Relaxed structures from a DFT study of these cases:
- Re (P63/mmc)
- pseudomorphic Re on monolayer MoS2

They can include metastable forms and reference structures, such as a clean host or a free molecule. Learned potentials proposed many of the starting structures, and made any amorphous part.

Whole layers (MoReS2, net moment 1.8 μB), relaxed in r2SCAN+rVV10:
4
Lattice="3.1724 0 0 1.5862 2.7474 0 0 0 25.1" pbc="T T F"
S 1.586 0.916 1.927
Mo 0 0 3.445
S 1.586 0.916 5.187
Re 3.172 1.832 6.718

Whole layers (MoReS2, net moment 1 μB), relaxed in r2SCAN+rVV10:
4
Lattice="3.1724 0 0 1.5862 2.7474 0 0 0 25.1" pbc="T T F"
S 1.586 0.916 2.031
Mo 0 0 3.575
S 1.586 0.916 5.172
Re 1.586 0.916 7.358

Whole layers (MoReS2), relaxed in r2SCAN+rVV10:
4
Lattice="3.1724 0 0 1.5862 2.7474 0 0 0 25.1" pbc="T T F"
S 1.389 0.802 2.079
Mo 4.561 2.633 3.637
S 1.387 0.801 5.222
Re 4.56 2.632 6.599

Whole layers (MoReS2), relaxed in PBEsol:
4
Lattice="3.1408 0 0 1.5704 2.72 0 0 0 24.85" pbc="T T F"
S 1.57 0.907 1.968
Mo 0 0 3.529
S 1.57 0.907 5.118
Re 0 0 6.509

Whole layers (MoReS2), relaxed in rev-vdW-DF2:
4
Lattice="3.1701 0 0 1.585 2.7454 0 0 0 25.0817" pbc="T T F"
S 1.585 0.915 1.989
Mo 0 0 3.558
S 1.585 0.915 5.164
Re 0 0 6.567

Whole layers (MoRe2S2), relaxed in r2SCAN+rVV10:
5
Lattice="3.1724 0 0 1.5862 2.7474 0 0 0 25.1" pbc="T T F"
S 1.586 0.916 1.883
Mo 0 0 3.437
S 1.586 0.916 5.045
Re 0 0 6.811
Re 3.172 1.832 8.596

Whole layers (MoRe2S2), relaxed in r2SCAN+rVV10:
5
Lattice="3.1724 0 0 1.5862 2.7474 0 0 0 25.1" pbc="T T F"
S 1.745 1.007 1.982
Mo 0.158 0.092 3.518
S 1.745 1.007 5.167
Re 0.159 0.092 6.738
Re 1.745 1.007 8.566

Whole layers (MoRe2S2), relaxed in r2SCAN+rVV10:
5
Lattice="3.1724 0 0 1.5862 2.7474 0 0 0 25.1" pbc="T T F"
S 1.745 1.007 2.043
Mo 0.159 0.092 3.595
S 1.745 1.007 5.179
Re 1.745 1.007 7.615
Re 3.331 1.923 9.224

Whole layers (MoRe2S2), relaxed in r2SCAN+rVV10:
5
Lattice="3.1724 0 0 1.5862 2.7474 0 0 0 25.1" pbc="T T F"
S 1.586 0.916 1.645
Mo 0 0 3.195
S 1.586 0.916 4.797
Re 3.172 1.832 7.39
Re 0 0 8.927

Whole layers (MoRe2S2), relaxed in r2SCAN+rVV10:
5
Lattice="3.1724 0 0 1.5862 2.7474 0 0 0 25.1" pbc="T T F"
S 1.586 0.916 1.662
Mo 0 0 3.211
S 1.586 0.916 4.816
Re 3.172 1.832 7.371
Re 1.586 0.916 8.895

Whole layers (MoRe2S2), relaxed in r2SCAN+rVV10:
5
Lattice="3.1724 0 0 1.5862 2.7474 0 0 0 25.1" pbc="T T F"
S 2.063 1.191 1.748
Mo 0.477 0.275 3.302
S 2.063 1.191 4.888
Re 2.061 1.19 7.315
Re 0.475 0.274 8.903

Whole layers (MoRe2S2), relaxed in PBEsol:
5
Lattice="3.1408 0 0 1.5704 2.72 0 0 0 24.85" pbc="T T F"
S 1.57 0.907 1.953
Mo 3.141 0.001 3.511
S 1.57 0.907 5.098
Re 1.57 0.906 7.508
Re 1.57 2.719 9.149

Whole layers (MoRe2S2), relaxed in rev-vdW-DF2:
5
Lattice="3.1701 0 0 1.585 2.7454 0 0 0 25.0817" pbc="T T F"
S 1.585 0.916 1.978
Mo 3.17 0.001 3.546
S 1.585 0.916 5.144
Re 1.585 0.914 7.583
Re 1.585 2.743 9.211

Whole layers (MoRe3S2), relaxed in r2SCAN+rVV10:
6
Lattice="3.1724 0 0 1.5862 2.7474 0 0 0 25.1" pbc="T T F"
S 1.586 0.916 1.993
Mo 0 0 3.543
S 1.586 0.916 5.126
Re 1.586 0.916 7.489
Re 0 0 9.34
Re 1.586 0.916 11.088

Whole layers (MoRe3S2), relaxed in r2SCAN+rVV10:
6
Lattice="3.1724 0 0 1.5862 2.7474 0 0 0 25.1" pbc="T T F"
S 1.586 0.916 1.996
Mo 0 0 3.544
S 1.586 0.916 5.125
Re 1.586 0.916 7.489
Re 0 0 9.333
Re 3.172 1.832 11.092

Whole layers (MoRe3S2), relaxed in r2SCAN+rVV10:
6
Lattice="3.1724 0 0 1.5862 2.7474 0 0 0 25.1" pbc="T T F"
S 1.586 0.916 2.007
Mo 0 0 3.555
S 1.586 0.916 5.131
Re 1.586 0.916 7.483
Re 3.172 1.832 9.336
Re 0 0 11.086

Whole layers (MoRe3S2), relaxed in r2SCAN+rVV10:
6
Lattice="3.1724 0 0 1.5862 2.7474 0 0 0 25.1" pbc="T T F"
S 1.586 0.916 2.002
Mo 0 0 3.551
S 1.586 0.916 5.131
Re 1.586 0.916 7.481
Re 3.172 1.832 9.347
Re 1.586 0.916 11.086

Whole layers (MoRe3S2), relaxed in r2SCAN+rVV10:
6
Lattice="3.1724 0 0 1.5862 2.7474 0 0 0 25.1" pbc="T T F"
S 1.773 1.023 2.027
Mo 0.186 0.107 3.576
S 1.776 1.025 5.152
Re 1.702 0.983 7.508
Re 3.141 1.814 9.379
Re 0.147 0.085 11.156

Whole layers (MoRe3S2), relaxed in r2SCAN+rVV10:
6
Lattice="3.1724 0 0 1.5862 2.7474 0 0 0 25.1" pbc="T T F"
S 1.586 0.916 1.942
Mo 0 0 3.49
S 1.586 0.916 5.103
Re 0 0 6.616
Re 1.586 0.916 8.737
Re 3.172 1.832 10.369

Whole layers (MoRe3S2), relaxed in r2SCAN+rVV10:
6
Lattice="3.1724 0 0 1.5862 2.7474 0 0 0 25.1" pbc="T T F"
S 1.455 0.84 1.968
Mo 4.628 2.672 3.509
S 1.455 0.84 5.136
Re 4.627 2.671 6.655
Re 1.452 0.838 8.723
Re 4.625 2.67 10.467

Whole layers (MoRe3S2), relaxed in r2SCAN+rVV10:
6
Lattice="3.1724 0 0 1.5862 2.7474 0 0 0 25.1" pbc="T T F"
S 1.586 0.916 1.899
Mo 0 0 3.418
S 1.586 0.916 5.139
Re 3.172 1.832 6.924
Re 1.586 0.916 8.84
Re 3.172 1.832 10.591

Whole layers (MoRe3S2), relaxed in r2SCAN+rVV10:
6
Lattice="3.1724 0 0 1.5862 2.7474 0 0 0 25.1" pbc="T T F"
S 1.586 0.916 1.906
Mo 0 0 3.416
S 1.586 0.916 5.163
Re 3.172 1.832 6.898
Re 1.586 0.916 8.868
Re 0 0 10.559

Whole layers (MoRe3S2), relaxed in r2SCAN+rVV10:
6
Lattice="3.1724 0 0 1.5862 2.7474 0 0 0 25.1" pbc="T T F"
S 2.201 1.27 1.721
Mo 0.614 0.355 3.271
S 2.194 1.267 4.851
Re 2.263 1.306 7.219
Re 0.819 0.473 9.081
Re 3.806 2.198 10.866

Whole layers (MoRe3S2, net moment 0.6 μB), relaxed in r2SCAN+rVV10:
6
Lattice="3.1724 0 0 1.5862 2.7474 0 0 0 25.1" pbc="T T F"
S 1.586 0.916 1.953
Mo 0 0 3.512
S 1.586 0.916 5.086
Re 0 0 6.587
Re 3.172 1.832 8.749
Re 0 0 10.44

Whole layers (MoRe3S2), relaxed in r2SCAN+rVV10:
6
Lattice="3.1724 0 0 1.5862 2.7474 0 0 0 25.1" pbc="T T F"
S 1.586 0.916 1.952
Mo 0 0 3.508
S 1.586 0.916 5.089
Re 0 0 6.621
Re 3.172 1.831 8.774
Re 1.586 0.916 10.384

Whole layers (MoRe3S2), relaxed in r2SCAN+rVV10:
6
Lattice="3.1724 0 0 1.5862 2.7474 0 0 0 25.1" pbc="T T F"
S 0.927 0.535 1.651
Mo 4.1 2.367 3.201
S 0.929 0.536 4.784
Re 0.976 0.564 7.146
Re 4.093 2.363 8.998
Re 0.871 0.503 10.748

Whole layers (MoRe3S2), relaxed in PBEsol:
6
Lattice="3.1408 0 0 1.5704 2.72 0 0 0 24.85" pbc="T T F"
S 1.762 1.02 1.959
Mo 0.191 0.113 3.513
S 1.766 1.022 5.091
Re 1.671 0.965 7.438
Re 3.077 1.772 9.329
Re 0.171 0.097 11.139

Whole layers (MoRe3S2), relaxed in rev-vdW-DF2:
6
Lattice="3.1701 0 0 1.585 2.7454 0 0 0 25.0817" pbc="T T F"
S 1.777 1.024 1.99
Mo 0.191 0.109 3.553
S 1.78 1.026 5.141
Re 1.692 0.977 7.514
Re 3.113 1.8 9.403
Re 0.165 0.097 11.209
